Relaxed structures: P63/mmc AuSn(10-11) on P-3m1 MgCl2(0001)

3 cells of AuSn(10-11) on 8 of MgCl2(0001), with [11-2-3] along [11-20]; the film is strained by +3.7% and −0.2% in the plane and −2.0% along its normal. The learned potential PET-MAD placed the film on the substrate, for up to three pairs of terminations. DFT then relaxed up to 6 Å on each side of the interface, with the rest of the substrate held and the rest of the film rigid, and the same atoms of each slab alone.

The interface (24 Au, 64 Cl, 32 Mg and 24 Sn atoms), relaxed in r2SCAN+rVV10:
144
Lattice="-7.2295 0 0 3.6148 -12.5219 0 0 0 48" pbc="T T F"
Cl -1.811 -11.482 7.309
Cl 1.804 -11.482 7.309
Cl -3.618 -8.352 7.309
Cl -0.004 -8.352 7.309
Cl -5.426 -5.221 7.309
Cl -1.811 -5.221 7.309
Cl -3.618 -2.091 7.309
Cl -0.004 -2.091 7.309
Mg -1.814 -9.396 8.687
Mg 1.801 -9.396 8.687
Mg -3.621 -6.266 8.687
Mg -0.006 -6.266 8.687
Mg -5.429 -3.135 8.687
Mg -1.814 -3.135 8.687
Mg -3.621 -0.005 8.687
Mg -0.006 -0.005 8.687
Cl -3.62 -10.44 10.051
Cl -0.005 -10.44 10.051
Cl -1.812 -7.309 10.051
Cl 1.802 -7.309 10.051
Cl -3.62 -4.178 10.051
Cl -0.005 -4.178 10.051
Cl -5.427 -1.048 10.051
Cl -1.812 -1.048 10.051
Cl -1.807 -11.478 13.145
Cl 1.807 -11.478 13.145
Cl -3.615 -8.348 13.145
Cl 0 -8.348 13.145
Cl -5.422 -5.218 13.145
Cl -1.807 -5.218 13.145
Cl -3.615 -2.087 13.145
Cl 0 -2.087 13.145
Mg -1.807 -9.391 14.511
Mg 1.807 -9.391 14.511
Mg -3.615 -6.261 14.511
Mg 0 -6.261 14.511
Mg -5.422 -3.13 14.511
Mg -1.807 -3.13 14.511
Mg -3.615 0 14.511
Mg 0 0 14.511
Cl -3.615 -10.435 15.877
Cl 0 -10.435 15.877
Cl -1.807 -7.304 15.877
Cl 1.807 -7.304 15.877
Cl -3.615 -4.174 15.877
Cl 0 -4.174 15.877
Cl -5.422 -1.044 15.877
Cl -1.807 -1.044 15.877
Cl -1.807 -11.478 18.989
Cl 1.807 -11.478 18.989
Cl -3.615 -8.348 18.989
Cl 0 -8.348 18.989
Cl -5.422 -5.218 18.989
Cl -1.807 -5.218 18.989
Cl -3.615 -2.087 18.989
Cl 0 -2.087 18.989
Mg -1.807 -9.391 20.355
Mg 1.807 -9.391 20.355
Mg -3.615 -6.261 20.355
Mg 0 -6.261 20.355
Mg -5.422 -3.13 20.355
Mg -1.807 -3.13 20.355
Mg -3.615 0 20.355
Mg 0 0 20.355
Cl -3.615 -10.435 21.721
Cl 0 -10.435 21.721
Cl -1.807 -7.304 21.721
Cl 1.807 -7.304 21.721
Cl -3.615 -4.174 21.721
Cl 0 -4.174 21.721
Cl -5.422 -1.044 21.721
Cl -1.807 -1.044 21.721
Cl -1.829 -11.503 24.819
Cl 1.781 -11.493 24.823
Cl -3.642 -8.367 24.786
Cl -0.023 -8.373 24.778
Cl -5.445 -5.214 24.764
Cl -1.839 -5.219 24.767
Cl -3.639 -2.078 24.805
Cl -0.026 -2.085 24.801
Mg -3.65 -6.263 26.137
Mg -0.021 -6.275 26.112
Mg -1.831 -9.412 26.157
Mg 1.78 -9.399 26.176
Mg -5.444 -3.136 26.158
Mg -1.839 -3.133 26.159
Mg -3.637 -0.006 26.213
Mg -0.026 -0.012 26.198
Cl -1.833 -7.305 27.494
Cl 1.778 -7.295 27.515
Cl -3.637 -4.191 27.526
Cl -0.033 -4.202 27.501
Cl -3.634 -10.43 27.551
Cl -0.028 -10.424 27.562
Cl -5.451 -1.073 27.561
Cl -1.825 -1.061 27.57
Au -2.456 -11.635 30.5
Au -1.26 -7.473 30.483
Au -0.048 -3.285 30.513
Sn -0.083 -12.507 31.166
Sn 1.11 -8.333 31.167
Sn -4.905 -4.159 31.176
Au 2.131 -10.893 31.287
Au -3.895 -6.724 31.276
Au -2.687 -2.554 31.289
Sn -2.849 -9.26 31.662
Sn -1.639 -5.099 31.658
Sn -0.438 -0.911 31.653
Au -0.048 -10.19 33.012
Au 1.159 -6.016 33.01
Au -4.86 -1.835 33.01
Sn 2.369 -11.029 34.232
Sn -3.656 -6.855 34.229
Sn -2.448 -2.682 34.232
Au -2.477 -9.466 34.398
Au -1.274 -5.295 34.397
Au -0.068 -1.121 34.39
Sn -1.271 -12.086 34.632
Sn -0.064 -7.912 34.631
Sn -6.087 -3.737 34.628
Au 2.439 -8.756 35.961
Au -3.586 -4.582 35.961
Au -2.381 -0.408 35.961
Sn -2.325 -9.558 37.32
Sn -1.12 -5.384 37.32
Sn 0.085 -1.21 37.32
Au -1.098 -12.211 37.511
Au 0.107 -8.037 37.511
Au -5.918 -3.863 37.511
Sn 1.314 -10.676 37.691
Sn -4.711 -6.502 37.691
Sn -3.506 -2.328 37.691
Au -3.487 -11.464 39.072
Au -2.283 -7.29 39.072
Au -1.078 -3.116 39.072
Sn -1.051 -12.305 40.358
Sn 0.154 -8.131 40.358
Sn -5.87 -3.957 40.358
Au 1.133 -10.687 40.463
Au -4.891 -6.513 40.463
Au -3.687 -2.339 40.463
Sn -3.69 -9.135 40.715
Sn -2.485 -4.961 40.715
Sn -1.28 -0.787 40.715

The strained slab of P63/mmc AuSn(10-11) alone (24 Au and 24 Sn atoms), relaxed in r2SCAN+rVV10:
48
Lattice="-7.2295 0 0 3.6148 -12.5219 0 0 0 24" pbc="T T F"
Au -2.429 -11.639 7.004
Au -1.224 -7.465 7.004
Au -0.019 -3.291 7.004
Sn 1.169 -8.351 7.528
Sn -4.856 -4.176 7.529
Sn -3.651 -0.003 7.529
Au 2.151 -10.905 7.751
Au -3.874 -6.731 7.751
Au -2.669 -2.557 7.752
Sn -2.84 -9.259 8.13
Sn -1.635 -5.085 8.13
Sn -0.43 -0.911 8.13
Au -0.036 -10.156 9.427
Au 1.169 -5.982 9.427
Au -4.856 -1.808 9.428
Sn 2.378 -11.012 10.681
Sn -3.647 -6.838 10.681
Sn -2.442 -2.664 10.681
Au -2.454 -9.454 10.865
Au -1.249 -5.281 10.865
Au -0.044 -1.106 10.865
Sn -1.246 -12.064 11.063
Sn -0.041 -7.891 11.063
Sn -6.066 -3.716 11.063
Au 2.443 -8.734 12.407
Au -3.582 -4.56 12.407
Au -2.377 -0.386 12.407
Sn -2.321 -9.536 13.767
Sn -1.116 -5.362 13.767
Sn 0.089 -1.188 13.767
Au -1.094 -12.189 13.958
Au 0.111 -8.015 13.958
Au -5.913 -3.841 13.958
Sn 1.318 -10.654 14.138
Sn -4.707 -6.48 14.138
Sn -3.502 -2.306 14.138
Au -3.483 -11.443 15.519
Au -2.278 -7.269 15.519
Au -1.073 -3.095 15.519
Sn -1.046 -12.283 16.805
Sn 0.158 -8.109 16.805
Sn -5.866 -3.935 16.805
Au 1.137 -10.665 16.909
Au -4.887 -6.491 16.909
Au -3.682 -2.317 16.909
Sn -3.686 -9.113 17.162
Sn -2.481 -4.939 17.162
Sn -1.276 -0.765 17.162

The interface (24 Au, 64 Cl, 32 Mg and 24 Sn atoms), relaxed in r2SCAN+rVV10:
144
Lattice="-7.2295 0 0 3.6148 -12.5219 0 0 0 48" pbc="T T F"
Cl -1.811 -11.482 7.132
Cl 1.804 -11.482 7.132
Cl -3.618 -8.352 7.132
Cl -0.004 -8.352 7.132
Cl -5.426 -5.221 7.132
Cl -1.811 -5.221 7.132
Cl -3.618 -2.091 7.132
Cl -0.004 -2.091 7.132
Mg -1.814 -9.396 8.51
Mg 1.801 -9.396 8.51
Mg -3.621 -6.266 8.51
Mg -0.006 -6.266 8.51
Mg -5.429 -3.135 8.51
Mg -1.814 -3.135 8.51
Mg -3.621 -0.005 8.51
Mg -0.006 -0.005 8.51
Cl -3.62 -10.44 9.875
Cl -0.005 -10.44 9.875
Cl -1.812 -7.309 9.875
Cl 1.802 -7.309 9.875
Cl -3.62 -4.178 9.875
Cl -0.005 -4.178 9.875
Cl -5.427 -1.048 9.875
Cl -1.812 -1.048 9.875
Cl -1.807 -11.478 12.968
Cl 1.807 -11.478 12.968
Cl -3.615 -8.348 12.968
Cl 0 -8.348 12.968
Cl -5.422 -5.218 12.968
Cl -1.807 -5.218 12.968
Cl -3.615 -2.087 12.968
Cl 0 -2.087 12.968
Mg -1.807 -9.391 14.334
Mg 1.807 -9.391 14.334
Mg -3.615 -6.261 14.334
Mg 0 -6.261 14.334
Mg -5.422 -3.13 14.334
Mg -1.807 -3.13 14.334
Mg -3.615 0 14.334
Mg 0 0 14.334
Cl -3.615 -10.435 15.7
Cl 0 -10.435 15.7
Cl -1.807 -7.304 15.7
Cl 1.807 -7.304 15.7
Cl -3.615 -4.174 15.7
Cl 0 -4.174 15.7
Cl -5.422 -1.044 15.7
Cl -1.807 -1.044 15.7
Cl -1.807 -11.478 18.813
Cl 1.807 -11.478 18.813
Cl -3.615 -8.348 18.813
Cl 0 -8.348 18.813
Cl -5.422 -5.218 18.813
Cl -1.807 -5.218 18.813
Cl -3.615 -2.087 18.813
Cl 0 -2.087 18.813
Mg -1.807 -9.391 20.179
Mg 1.807 -9.391 20.179
Mg -3.615 -6.261 20.179
Mg 0 -6.261 20.179
Mg -5.422 -3.13 20.179
Mg -1.807 -3.13 20.179
Mg -3.615 0 20.179
Mg 0 0 20.179
Cl -3.615 -10.435 21.545
Cl 0 -10.435 21.545
Cl -1.807 -7.304 21.545
Cl 1.807 -7.304 21.545
Cl -3.615 -4.174 21.545
Cl 0 -4.174 21.545
Cl -5.422 -1.044 21.545
Cl -1.807 -1.044 21.545
Cl -1.846 -11.52 24.586
Cl 1.77 -11.518 24.59
Cl -3.659 -8.381 24.563
Cl -0.039 -8.382 24.561
Cl -5.457 -5.234 24.568
Cl -1.847 -5.238 24.569
Cl -3.647 -2.11 24.596
Cl -0.036 -2.114 24.593
Mg -1.849 -9.431 25.927
Mg 1.762 -9.42 25.939
Mg -3.66 -6.29 25.926
Mg -0.039 -6.293 25.919
Mg -5.457 -3.157 25.959
Mg -1.842 -3.158 25.959
Mg -3.65 -0.03 25.973
Mg -0.04 -0.031 25.966
Cl -3.664 -10.451 27.316
Cl -0.046 -10.457 27.316
Cl -1.856 -7.343 27.282
Cl 1.761 -7.331 27.298
Cl -3.649 -4.213 27.319
Cl -0.04 -4.225 27.31
Cl -5.462 -1.074 27.334
Cl -1.839 -1.075 27.349
Sn -2.4 -11.169 30.704
Sn -1.176 -6.987 30.726
Sn -0.017 -2.812 30.694
Au 0.057 -9.54 30.893
Au 1.258 -5.363 30.892
Au -4.765 -1.198 30.892
Sn 1.051 -12.098 30.956
Sn 2.262 -7.924 30.95
Sn -3.771 -3.75 30.962
Au -2.593 -8.863 32.3
Au -1.388 -4.679 32.31
Au -0.186 -0.513 32.3
Sn -0.192 -9.73 33.652
Sn 1.012 -5.554 33.653
Sn -5.014 -1.381 33.651
Au 1.002 -12.334 33.789
Au 2.209 -8.162 33.786
Au -3.818 -3.989 33.792
Sn -3.784 -10.779 34.029
Sn -2.582 -6.606 34.033
Sn -1.378 -2.426 34.033
Au -1.287 -11.654 35.389
Au -0.082 -7.48 35.389
Au -6.107 -3.306 35.389
Sn 1.212 -12.456 36.692
Sn -4.813 -8.282 36.692
Sn -3.608 -4.108 36.692
Au -3.591 -10.934 36.927
Au -2.386 -6.76 36.927
Au -1.181 -2.586 36.927
Sn -1.194 -9.399 37.127
Sn 0.011 -5.225 37.127
Sn -6.014 -1.051 37.127
Au 1.264 -10.192 38.391
Au -4.761 -6.018 38.391
Au -3.556 -1.844 38.391
Sn -3.294 -11.051 39.665
Sn -2.089 -6.877 39.665
Sn -0.884 -2.703 39.665
Au -0.981 -9.472 40.015
Au 0.224 -5.298 40.015
Au -5.801 -1.124 40.015
Sn 0.068 -12.057 40.269
Sn 1.273 -7.883 40.269
Sn -4.752 -3.709 40.269
Au -3.557 -8.707 40.979
Au -2.352 -4.534 40.979
Au -1.148 -0.359 40.979

The strained slab of P63/mmc AuSn(10-11) alone (24 Au and 24 Sn atoms), relaxed in r2SCAN+rVV10:
48
Lattice="-7.2295 0 0 3.6148 -12.5219 0 0 0 24" pbc="T T F"
Sn -2.494 -11.169 6.852
Sn -1.29 -6.994 6.851
Sn -0.084 -2.819 6.851
Au -0.05 -9.562 7.09
Au 1.154 -5.388 7.09
Au -4.869 -1.215 7.09
Sn 0.947 -12.119 7.151
Sn 2.151 -7.945 7.152
Sn -3.874 -3.772 7.152
Au -2.671 -8.854 8.474
Au -1.465 -4.68 8.473
Au -0.261 -0.506 8.475
Sn -0.254 -9.688 9.842
Sn 0.951 -5.514 9.842
Sn -5.073 -1.34 9.842
Au 0.939 -12.312 9.988
Au 2.144 -8.139 9.988
Au -3.88 -3.965 9.988
Sn -3.855 -10.762 10.206
Sn -2.651 -6.588 10.206
Sn -1.446 -2.415 10.206
Au -1.365 -11.599 11.57
Au -0.16 -7.425 11.57
Au -6.184 -3.251 11.57
Sn 1.134 -12.401 12.873
Sn 2.339 -8.227 12.873
Sn -3.686 -4.053 12.873
Au -3.668 -10.879 13.107
Au -2.463 -6.705 13.107
Au -1.259 -2.531 13.107
Sn -1.271 -9.344 13.307
Sn -0.066 -5.17 13.307
Sn -6.091 -0.996 13.307
Au 1.187 -10.137 14.571
Au -4.838 -5.963 14.571
Au -3.633 -1.789 14.571
Sn -3.372 -10.996 15.845
Sn -2.167 -6.822 15.845
Sn -0.962 -2.648 15.845
Au -1.059 -9.417 16.195
Au 0.146 -5.243 16.195
Au -5.879 -1.069 16.195
Sn -0.009 -12.002 16.449
Sn 1.196 -7.829 16.449
Sn -4.829 -3.654 16.449
Au -3.635 -8.652 17.159
Au -2.43 -4.479 17.159
Au -1.225 -0.304 17.159
